Relaxed structures from a DFT study of the asymmetric 12.7° tilt grain boundary about [110], (-6 6 7)/(-7 7 5) in CsCl-type RuAl

They can include metastable forms and reference structures, such as a clean host or a free molecule. Learned potentials proposed many of the starting structures, and made any amorphous part.

A form of the boundary (184 Al and 184 Ru atoms), relaxed in r2SCAN:
368
Lattice="4.2186 0 0.0013 2.1093 23.298 -0.0154 2.1033 -3.8274 50.2383" pbc="T T T"
Ru 2.109 0 0
Al 4.219 13.481 0.083
Ru 4.219 3.67 0.331
Al 2.11 17.133 0.313
Ru 2.109 7.311 0.638
Al 4.219 20.79 0.64
Ru 4.219 10.971 0.827
Al 4.219 1.16 0.955
Ru 2.11 14.637 1.005
Al 2.109 4.823 1.314
Ru 4.219 18.29 1.282
Al 4.219 8.466 1.572
Ru 2.109 21.947 1.598
Al 2.11 12.123 1.739
Ru 2.109 2.325 1.925
Al 4.219 15.788 1.936
Al 2.11 19.445 2.249
Ru 4.218 5.97 2.283
Al 2.109 -0.19 2.549
Ru 2.11 9.612 2.493
Ru 4.219 13.28 2.649
Al 4.219 3.482 2.909
Ru 2.109 16.95 2.901
Al 2.109 7.121 3.245
Ru 4.219 20.599 3.204
Al 4.22 10.767 3.396
Ru 4.219 0.977 3.503
Al 2.11 14.436 3.555
Ru 2.11 4.635 3.919
Al 4.218 18.107 3.866
Ru 4.218 8.261 4.166
Al 6.328 21.759 4.151
Ru 2.111 11.917 4.302
Al 2.11 2.133 4.472
Ru 4.219 15.609 4.497
Ru 2.109 19.256 4.829
Al 4.219 5.795 4.923
Ru 2.109 -0.38 5.089
Al 2.11 9.404 5.084
Al 4.22 13.082 5.193
Ru 4.219 3.313 5.492
Al 2.11 16.769 5.472
Al 4.219 20.412 5.778
Ru 2.11 6.913 5.875
Al 4.219 0.782 6.026
Ru 4.219 10.563 5.968
Ru 2.11 14.262 6.089
Ru 4.219 17.929 6.455
Al 2.11 4.461 6.594
Ru 6.328 21.547 6.697
Al 4.219 8.053 6.784
Al 2.11 11.73 6.848
Ru 2.11 1.951 7.013
Al 4.22 15.43 7.016
Al 2.11 19.09 7.442
Ru 4.219 5.56 7.602
Al 4.219 22.685 7.606
Ru 2.11 9.215 7.687
Ru 4.219 12.919 7.725
Al 4.219 3.082 8.048
Ru 2.11 16.628 8.057
Ru 4.219 20.219 8.373
Ru 4.22 0.506 8.547
Al 4.22 10.41 8.531
Al 2.11 6.703 8.561
Al 2.11 14.097 8.567
Al 4.219 17.805 9.1
Al 6.329 21.326 9.273
Al 2.11 1.587 9.367
Ru 4.219 7.953 9.407
Ru 2.11 11.568 9.386
Ru 2.109 4.108 9.469
Ru 4.219 15.327 9.521
Ru 6.329 18.9 10.119
Al 4.22 12.749 10.215
Ru 4.22 22.494 10.23
Al 4.219 5.608 10.268
Al 2.11 9.093 10.308
Al 2.11 16.479 10.637
Al 4.22 0.302 11
Al 4.221 3.054 10.959
Ru 2.11 13.939 11.028
Al 4.219 20.028 10.961
Ru 4.22 10.316 11.115
Ru 2.11 6.638 11.266
Ru 2.112 1.834 11.782
Al 4.219 15.057 11.843
Al 2.111 11.528 11.946
Ru 4.217 17.596 12.024
Ru 6.329 21.253 11.991
Al 4.22 7.913 12.083
Al 2.111 4.339 12.458
Ru 4.221 12.773 12.735
Al 6.327 18.817 12.723
Ru 2.11 -0.639 12.803
Ru 2.111 9.18 12.918
Ru 4.22 5.553 13.167
Al 4.22 0.732 13.55
Al 2.112 14.064 13.468
Ru 4.218 20.206 13.643
Al 4.221 10.444 13.705
Al 2.111 6.859 13.967
Ru 4.223 15.452 14.13
Ru 2.111 2.048 14.171
Ru 2.112 11.757 14.49
Al 6.333 16.705 14.534
Ru 6.329 21.64 14.481
Al 4.22 3.384 14.677
Ru 4.221 8.154 14.758
Ru 4.224 18.077 14.926
Ru 2.111 4.586 15.194
Al 4.222 13.107 15.221
Al 2.111 -0.274 15.355
Al 2.112 9.457 15.522
Al 6.332 19.395 15.755
Al 4.221 5.902 15.922
Ru 2.113 14.462 15.882
Ru 4.22 1.05 15.962
Ru 4.221 10.802 16.275
Ru 4.222 20.703 16.328
Al 4.223 15.812 16.559
Al 2.111 2.366 16.719
Ru 2.112 7.207 16.654
Al 2.113 12.162 17.004
Ru 6.332 17.167 17.031
Al 4.221 -1.25 17.15
Ru 4.22 3.688 17.239
Al 4.222 8.524 17.375
Ru 4.222 13.494 17.705
Al 4.223 18.472 17.672
Ru 2.112 0.052 17.848
Al 2.112 4.976 17.886
Ru 2.113 9.868 18.11
Ru 6.332 19.795 18.328
Al 6.332 14.877 18.359
Al 4.221 1.408 18.508
Ru 4.221 6.294 18.576
Al 4.222 11.204 18.824
Ru 4.223 16.21 18.996
Al 4.222 21.085 19.018
Ru 2.112 2.73 19.192
Al 2.113 7.605 19.266
Ru 2.113 12.556 19.526
Al 6.332 17.529 19.601
Ru 4.222 -0.879 19.716
Al 4.222 4.043 19.819
Ru 4.222 8.937 19.975
Al 4.222 13.911 20.21
Ru 4.223 18.837 20.263
Al 2.112 0.448 20.395
Ru 2.113 5.362 20.491
Al 2.113 10.268 20.676
Ru 6.332 15.237 20.866
Al 6.332 20.148 20.919
Ru 4.221 1.772 21.062
Al 4.222 6.675 21.166
Ru 4.223 11.608 21.371
Al 4.223 16.562 21.529
Ru 4.223 21.469 21.604
Al 2.113 3.092 21.736
Ru 2.113 8.003 21.857
Al 6.332 12.949 22.065
Ru 6.332 17.883 22.168
Al 4.223 -0.503 22.277
Ru 4.222 4.415 22.389
Al 4.223 9.332 22.548
Ru 4.223 14.271 22.742
Al 4.223 19.199 22.83
Ru 2.114 0.813 22.953
Al 2.113 5.733 23.061
Ru 2.114 10.662 23.239
Al 6.333 15.605 23.405
Ru 6.333 20.522 23.495
Al 4.223 2.14 23.614
Ru 4.223 7.061 23.741
Al 4.223 11.992 23.931
Ru 4.224 16.927 24.069
Al 2.114 -1.458 24.173
Ru 2.114 3.461 24.283
Al 2.114 8.391 24.428
Ru 6.332 13.32 24.615
Al 6.333 18.25 24.724
Ru 4.223 -0.135 24.841
Al 4.224 4.786 24.946
Ru 4.223 9.718 25.117
Al 4.223 14.65 25.289
Ru 4.224 19.571 25.394
Al 2.114 1.186 25.511
Ru 2.114 6.116 25.62
Al 6.333 11.045 25.806
Ru 6.333 15.975 25.952
Al 6.333 20.894 26.062
Ru 4.223 2.509 26.166
Al 4.224 7.444 26.304
Ru 4.224 12.375 26.494
Al 4.224 17.296 26.621
Ru 2.114 -1.086 26.74
Al 2.114 3.832 26.83
Ru 2.114 8.775 26.995
Al 6.334 13.703 27.174
Ru 6.333 18.623 27.282
Al 4.224 0.237 27.405
Ru 4.223 5.165 27.493
Al 4.224 10.104 27.687
Ru 4.224 15.021 27.846
Al 4.224 19.939 27.958
Ru 2.115 1.553 28.067
Al 2.115 6.487 28.17
Ru 6.333 11.433 28.378
Al 6.334 16.344 28.499
Ru 4.224 -2.033 28.631
Al 4.224 2.875 28.706
Ru 4.224 7.828 28.864
Al 4.224 12.761 29.069
Ru 4.225 17.664 29.173
Al 2.114 -0.712 29.316
Ru 2.115 4.199 29.369
Al 6.334 9.168 29.559
Ru 6.334 14.074 29.744
Al 6.334 18.988 29.84
Ru 4.224 0.599 29.972
Al 4.224 5.525 30.025
Ru 4.225 10.5 30.26
Al 4.225 15.393 30.416
Ru 4.225 20.315 30.519
Al 2.115 1.907 30.634
Ru 6.333 6.88 30.709
Al 6.334 11.831 30.969
Ru 6.335 16.706 31.043
Al 4.225 -1.649 31.217
Ru 4.224 3.226 31.239
Al 4.224 8.232 31.411
Ru 4.225 13.142 31.659
Al 4.225 18.028 31.727
Ru 2.115 -0.359 31.907
Al 2.115 4.559 31.876
Ru 6.334 9.568 32.125
Al 6.335 14.46 32.349
Ru 6.335 19.384 32.387
Ru 4.224 5.942 32.53
Al 4.224 0.964 32.563
Al 4.225 10.913 32.86
Ru 4.226 15.748 32.996
Al 4.226 20.686 33.085
Ru 2.115 2.27 33.204
Al 6.334 7.274 33.231
Al 6.336 17.07 33.516
Ru 6.335 12.229 33.581
Al 4.224 3.624 33.676
Ru 4.225 -1.267 33.907
Ru 4.225 8.634 33.96
Al 4.226 13.534 34.313
Ru 4.227 18.386 34.273
Ru 6.333 4.974 34.353
Al 2.115 0.041 34.48
Al 6.335 9.979 34.713
Al 6.336 19.71 34.88
Al 4.225 6.329 35.014
Ru 6.335 14.85 35.041
Ru 4.223 1.359 35.309
Ru 4.226 11.282 35.477
Al 4.226 16.052 35.558
Al 2.114 2.731 35.701
Ru 6.335 7.679 35.745
Ru 2.117 -2.204 35.754
Ru 4.224 3.984 36.105
Ru 6.336 17.388 36.064
Al 6.336 12.577 36.268
Al 4.226 8.992 36.53
Ru 4.229 -0.769 36.592
Al 4.227 18.704 36.685
Al 6.334 5.372 36.767
Ru 4.227 13.883 37.068
Ru 6.336 10.256 37.317
Ru 6.337 20.075 37.432
Al 2.12 0.619 37.512
Ru 4.226 6.663 37.5
Al 6.336 15.097 37.777
Ru 2.118 -1.816 38.244
Ru 4.229 1.84 38.211
Al 4.227 11.523 38.152
Al 6.336 7.908 38.289
Al 4.227 4.379 38.392
Ru 6.335 17.602 38.453
Ru 6.336 12.798 38.969
Ru 4.227 9.12 39.12
Ru 6.336 5.497 39.207
Al 4.226 19.134 39.235
Al 4.227 -0.592 39.274
Al 4.226 16.382 39.276
Al 6.337 2.957 39.598
Al 6.336 10.343 39.927
Al 4.227 6.687 40.02
Al 4.227 13.828 39.967
Ru 6.336 20.24 39.989
Ru 2.118 0.536 40.116
Ru 4.227 4.109 40.714
Ru 6.336 7.868 40.849
Ru 4.227 11.483 40.828
Ru 6.337 15.328 40.766
Al 6.337 17.849 40.868
Al 2.118 -1.89 40.962
Al 4.227 1.631 41.135
Al 6.337 5.339 41.668
Al 4.227 9.026 41.704
Al 6.337 12.734 41.674
Ru 4.227 18.93 41.687
Ru 4.227 -0.783 41.862
Ru 6.337 2.808 42.178
Al 4.227 16.354 42.187
Ru 4.227 6.517 42.51
Ru 6.337 10.221 42.548
Al 4.227 -3.248 42.629
Ru 4.228 13.876 42.633
Al 2.118 0.346 42.791
Al 4.227 4.006 43.219
Ru 6.337 17.485 43.222
Al 6.337 7.706 43.387
Ru 2.118 -2.111 43.538
Al 4.227 11.383 43.451
Al 6.337 14.975 43.641
Ru 4.228 1.507 43.78
Ru 6.336 5.174 44.146
Al 4.228 18.654 44.209
Ru 4.227 8.873 44.267
Ru 6.337 12.524 44.36
Al 4.228 -0.976 44.457
Ru 4.228 16.123 44.743
Al 6.337 2.667 44.763
Al 4.227 6.355 45.042
Ru 6.337 19.816 45.146
Al 6.337 10.032 45.15
Al 4.227 13.641 45.312
Ru 6.338 0.18 45.406
Ru 4.228 3.827 45.738
Al 6.337 17.303 45.763
Ru 6.336 7.519 45.932
Al 2.118 -2.323 46.084
Ru 4.228 11.175 46.069
Ru 6.337 14.801 46.316
Al 4.228 1.329 46.369
Al 6.337 5.001 46.68
Ru 4.228 18.459 46.732
Al 4.227 8.669 46.839
Ru 4.228 -1.163 47.031
Al 6.337 12.315 46.99
Ru 6.337 2.486 47.334
Al 4.228 15.954 47.326
Ru 4.227 6.156 47.586
Ru 6.337 9.824 47.742
Al 6.337 19.626 47.686
Al 6.337 -0.009 47.986
Ru 4.229 13.466 47.952
Al 4.228 3.648 48.299
Ru 6.337 17.111 48.31
Al 6.337 7.313 48.496
Ru 6.338 -2.51 48.637
Al 4.228 10.97 48.663
Al 6.338 14.613 48.921
Ru 4.228 1.146 48.953
Ru 6.337 4.799 49.23
Al 4.228 18.276 49.28
Ru 4.228 8.465 49.408
Al 4.228 -1.354 49.595
Ru 6.338 12.125 49.597
Al 6.337 2.303 49.922
Ru 4.228 15.766 49.904
Al 4.228 5.955 50.152

A form of the boundary (177 Al and 177 Ru atoms), relaxed in r2SCAN:
354
Lattice="4.2186 0 0.0019 2.1093 23.298 0.0008 2.1057 3.7912 48.3111" pbc="T T T"
Al 2.109 0 0
Al 4.219 3.676 0.18
Ru 4.218 13.481 0.216
Al 2.11 7.322 0.421
Ru 2.109 17.121 0.53
Ru 4.219 20.774 0.743
Al 4.219 10.976 0.775
Ru 4.219 1.164 0.901
Ru 2.11 4.832 1.119
Al 2.109 14.64 1.21
Ru 4.219 8.477 1.384
Al 4.219 18.273 1.473
Al 2.11 21.936 1.647
Al 2.11 2.322 1.808
Ru 2.11 12.142 1.781
Al 4.22 5.983 2.061
Ru 4.218 15.783 2.183
Al 2.11 9.627 2.349
Ru 2.11 19.419 2.398
Ru 4.22 23.098 2.542
Ru 4.22 3.485 2.752
Al 4.22 13.306 2.807
Ru 2.111 7.129 3.011
Al 2.11 16.932 3.149
Ru 4.22 10.8 3.32
Al 4.219 20.574 3.306
Al 4.22 0.964 3.432
Al 2.111 4.642 3.704
Ru 2.11 14.454 3.825
Al 4.221 8.289 3.947
Ru 4.219 18.066 4.079
Ru 6.329 21.733 4.196
Al 2.111 11.958 4.322
Ru 2.11 2.142 4.351
Ru 4.22 5.793 4.645
Al 4.22 15.602 4.847
Ru 2.112 9.448 4.893
Al 2.11 19.216 4.99
Al 4.22 22.902 5.07
Al 4.22 3.309 5.321
Ru 4.22 13.123 5.418
Al 2.111 6.942 5.588
Al 4.221 10.595 5.82
Ru 2.11 16.722 5.796
Ru 4.22 0.795 5.95
Ru 4.22 20.374 5.876
Ru 2.112 4.474 6.295
Ru 4.221 8.077 6.504
Al 2.111 14.284 6.529
Al 4.22 17.859 6.715
Al 6.329 21.552 6.731
Al 2.111 1.969 6.846
Ru 2.111 11.764 6.859
Al 4.222 5.623 7.269
Al 2.112 9.201 7.398
Ru 4.22 15.36 7.562
Ru 2.111 19.031 7.594
Ru 4.221 22.752 7.588
Ru 4.221 3.177 7.902
Al 4.221 12.908 8.065
Ru 2.112 6.77 8.197
Ru 4.221 10.291 8.347
Al 4.22 20.222 8.436
Al 6.33 23.939 8.412
Al 2.112 16.506 8.502
Al 2.112 4.374 8.944
Al 4.222 7.852 9.07
Al 2.112 11.401 9.183
Ru 2.112 1.896 9.328
Ru 6.33 21.432 9.258
Ru 2.111 13.927 9.439
Ru 4.221 17.739 9.357
Ru 4.222 5.48 9.977
Ru 2.112 9.054 10.051
Al 4.222 22.641 10.073
Al 2.112 18.981 10.196
Al 4.221 15.266 10.324
Al 4.221 3.07 10.474
Al 2.113 6.61 10.789
Ru 4.221 10.43 10.841
Ru 6.331 23.857 10.865
Ru 4.222 20.239 10.998
Ru 2.112 16.577 11.184
Al 2.112 11.813 11.592
Al 2.112 1.694 11.653
Ru 4.223 7.984 11.7
Ru 2.112 4.183 11.842
Ru 4.222 13.055 11.81
Al 6.332 21.484 11.809
Al 4.222 17.879 11.991
Ru 2.113 9.447 12.523
Al 2.113 14.382 12.482
Al 4.222 5.534 12.587
Ru 4.223 22.75 12.589
Ru 6.332 19.17 12.806
Ru 4.222 15.63 13.165
Al 4.223 10.824 13.341
Al 6.332 24.085 13.294
Al 2.114 7.188 13.647
Al 4.223 20.456 13.579
Ru 2.114 2.205 13.916
Ru 2.114 12.116 13.946
Al 2.114 16.91 13.896
Ru 4.223 8.468 14.334
Ru 6.333 21.794 14.345
Al 4.224 3.483 14.371
Al 4.223 13.425 14.496
Ru 2.116 4.885 14.661
Ru 4.223 18.211 14.669
Al 2.114 9.804 15.137
Al 4.223 23.168 15.056
Ru 2.114 14.705 15.16
Al 6.333 19.52 15.404
Al 4.225 6.185 15.616
Ru 4.224 1.24 15.695
Ru 4.224 11.121 15.807
Al 4.224 15.978 15.849
Ru 4.224 20.874 16.141
Ru 2.115 7.505 16.229
Al 2.115 2.611 16.35
Al 2.115 12.441 16.482
Ru 6.334 17.293 16.566
Al 6.334 22.241 16.849
Ru 4.224 3.949 16.859
Al 4.225 8.822 16.973
Ru 4.225 13.748 17.103
Al 4.224 18.606 17.271
Al 2.115 5.259 17.467
Ru 4.225 23.579 17.529
Ru 2.116 10.152 17.68
Al 2.116 15.047 17.778
Ru 6.334 19.947 17.978
Al 4.225 1.654 18.179
Ru 4.225 6.563 18.192
Al 4.226 11.481 18.354
Ru 4.226 16.368 18.466
Al 4.225 21.288 18.679
Ru 2.116 2.991 18.805
Al 2.116 7.876 18.837
Ru 2.117 12.799 19.025
Al 6.335 17.685 19.156
Al 4.226 4.293 19.434
Ru 6.334 22.631 19.364
Ru 4.226 9.199 19.552
Al 4.226 14.11 19.685
Ru 4.225 19.012 19.848
Al 4.225 23.986 20.031
Ru 2.117 5.618 20.083
Al 2.117 10.528 20.235
Ru 6.336 15.43 20.364
Al 6.335 20.344 20.537
Ru 4.226 2.009 20.688
Al 4.227 6.931 20.763
Ru 4.227 11.847 20.914
Al 4.226 16.749 21.047
Ru 4.226 21.68 21.218
Al 2.117 3.338 21.339
Ru 2.118 8.256 21.432
Al 2.118 13.168 21.59
Ru 6.336 18.074 21.732
Al 6.336 23.015 21.896
Ru 4.227 4.663 21.991
Al 4.227 9.578 22.122
Ru 4.227 14.487 22.26
Al 4.227 19.403 22.413
Ru 4.227 24.341 22.56
Al 2.118 5.985 22.653
Ru 2.118 10.898 22.801
Al 6.336 15.808 22.938
Ru 6.336 20.728 23.095
Al 4.227 2.376 23.219
Ru 4.228 7.31 23.328
Al 4.228 12.223 23.482
Ru 4.227 17.134 23.619
Al 4.227 22.055 23.769
Ru 2.119 3.707 23.875
Al 2.119 8.631 24.008
Ru 2.119 13.544 24.155
Al 6.337 18.458 24.302
Ru 6.337 23.382 24.435
Al 4.228 5.034 24.541
Ru 4.228 9.955 24.691
Al 4.228 14.866 24.828
Ru 4.227 19.779 24.982
Al 4.228 24.713 25.092
Ru 2.119 6.361 25.215
Al 2.119 11.281 25.372
Ru 6.337 16.191 25.509
Ru 4.229 2.748 25.75
Al 6.337 21.104 25.658
Al 4.229 7.686 25.897
Ru 4.229 12.602 26.05
Al 4.228 17.51 26.188
Ru 4.229 22.426 26.319
Al 2.12 4.074 26.414
Ru 2.12 9.015 26.578
Al 6.338 13.921 26.72
Ru 6.338 18.833 26.878
Al 6.339 23.751 26.972
Ru 4.23 5.409 27.092
Al 4.229 10.34 27.263
Ru 4.229 15.242 27.396
Al 4.229 20.158 27.547
Ru 4.23 25.08 27.622
Al 2.121 6.745 27.773
Ru 2.12 11.659 27.946
Al 6.339 16.561 28.075
Ru 6.339 21.471 28.227
Al 4.23 3.102 28.279
Ru 4.23 8.077 28.462
Al 4.229 12.979 28.625
Ru 4.23 17.89 28.758
Ru 2.122 4.458 28.946
Al 4.23 22.795 28.876
Al 2.121 9.404 29.154
Ru 6.339 14.29 29.285
Al 6.34 19.213 29.473
Ru 6.34 24.098 29.505
Al 4.231 5.801 29.631
Ru 4.23 10.721 29.844
Al 4.23 15.608 29.956
Ru 4.231 20.526 30.119
Al 4.231 25.435 30.131
Ru 2.122 7.142 30.332
Al 6.34 12.041 30.532
Ru 6.34 16.937 30.63
Ru 4.231 3.51 30.781
Al 6.34 21.83 30.843
Al 4.231 8.483 31.039
Ru 4.231 13.341 31.207
Al 4.231 18.267 31.337
Al 2.122 4.848 31.461
Ru 4.231 23.139 31.451
Ru 2.122 9.796 31.744
Al 6.341 14.648 31.829
Al 6.341 24.478 31.96
Ru 6.34 19.584 32.081
Ru 4.232 6.215 32.169
Al 4.232 11.111 32.461
Ru 4.232 15.968 32.503
Ru 4.232 25.849 32.615
Al 4.231 20.904 32.694
Al 2.123 7.569 32.906
Ru 6.341 12.384 33.15
Al 6.342 17.285 33.174
Al 4.232 3.921 33.254
Ru 4.232 8.878 33.641
Ru 6.34 22.204 33.649
Al 4.232 13.664 33.814
Al 4.231 23.606 33.939
Ru 2.123 5.295 33.965
Ru 4.233 18.621 33.976
Al 6.342 10.179 34.414
Ru 6.342 14.973 34.364
Ru 6.341 24.884 34.394
Al 4.233 6.633 34.731
Al 6.342 19.901 34.664
Al 2.123 3.003 35.016
Al 4.232 16.265 34.969
Ru 4.233 11.459 35.145
Ru 2.124 7.919 35.504
Ru 4.233 4.339 35.721
Al 4.234 21.555 35.723
Al 6.343 12.707 35.828
Ru 6.342 17.642 35.787
Al 4.234 9.21 36.319
Al 2.124 5.605 36.501
Ru 4.234 14.034 36.5
Ru 6.343 22.906 36.469
Ru 4.233 19.105 36.61
Al 6.344 15.276 36.718
Al 6.344 25.395 36.657
Ru 6.344 10.512 37.127
Ru 4.234 6.85 37.312
Ru 2.124 3.232 37.445
Ru 4.234 16.659 37.469
Al 6.343 20.479 37.521
Al 4.235 24.019 37.836
Al 4.235 11.823 37.986
Al 2.125 8.108 38.112
Al 4.234 4.448 38.238
Ru 6.344 18.035 38.26
Ru 4.234 21.609 38.333
Ru 6.344 13.162 38.871
Ru 4.235 9.35 38.953
Ru 6.344 25.193 38.982
Ru 2.125 5.657 39.052
Al 6.344 15.688 39.127
Al 4.234 19.237 39.24
Al 6.343 22.715 39.366
Al 6.344 10.583 39.808
Al 2.126 3.15 39.898
Al 4.235 6.866 39.874
Ru 4.235 16.798 39.963
Ru 6.343 20.319 40.113
Al 4.235 14.181 40.245
Ru 4.235 23.912 40.408
Ru 4.235 4.337 40.722
Ru 6.345 8.058 40.716
Ru 4.235 11.729 40.748
Al 6.344 17.888 40.913
Al 4.234 21.466 41.041
Ru 6.344 15.325 41.451
Al 6.344 25.12 41.464
Al 2.126 5.537 41.579
Al 4.236 9.23 41.595
Al 6.344 12.805 41.781
Ru 4.235 19.012 41.806
Ru 6.344 22.615 42.015
Ru 4.236 6.715 42.435
Ru 4.235 26.294 42.361
Ru 6.346 10.367 42.515
Al 4.235 16.494 42.49
Al 6.344 20.147 42.722
Ru 4.236 13.966 42.893
Al 4.235 23.78 42.99
Al 4.236 4.187 43.24
Al 6.345 7.873 43.32
Ru 6.344 17.641 43.417
Al 4.236 11.487 43.463
Ru 4.236 21.296 43.665
Al 6.345 15.131 43.988
Ru 6.345 24.947 43.959
Ru 2.127 5.356 44.114
Ru 4.237 9.023 44.231
Al 4.235 18.8 44.363
Ru 6.345 12.635 44.485
Al 6.345 22.447 44.607
Al 4.236 26.125 44.878
Al 4.236 6.515 45.004
Ru 4.236 16.289 44.99
Al 6.346 10.157 45.162
Ru 6.345 19.96 45.3
Al 4.236 13.783 45.503
Ru 4.236 23.604 45.558
Ru 4.236 3.991 45.768
Ru 6.346 7.67 45.912
Al 6.345 17.462 45.962
Ru 4.237 11.306 46.127
Al 4.236 21.106 46.249
Ru 6.346 14.947 46.529
Al 6.345 24.767 46.502
Al 6.346 5.153 46.663
Al 4.237 8.816 46.837
Ru 4.236 18.612 46.926
Al 6.347 12.449 47.1
Ru 6.346 22.257 47.191
Ru 4.237 25.925 47.409
Al 4.236 16.113 47.536
Ru 4.237 6.315 47.567
Ru 6.346 9.968 47.78
Al 6.346 19.766 47.889
Ru 4.237 13.608 48.094
Al 4.237 23.413 48.13
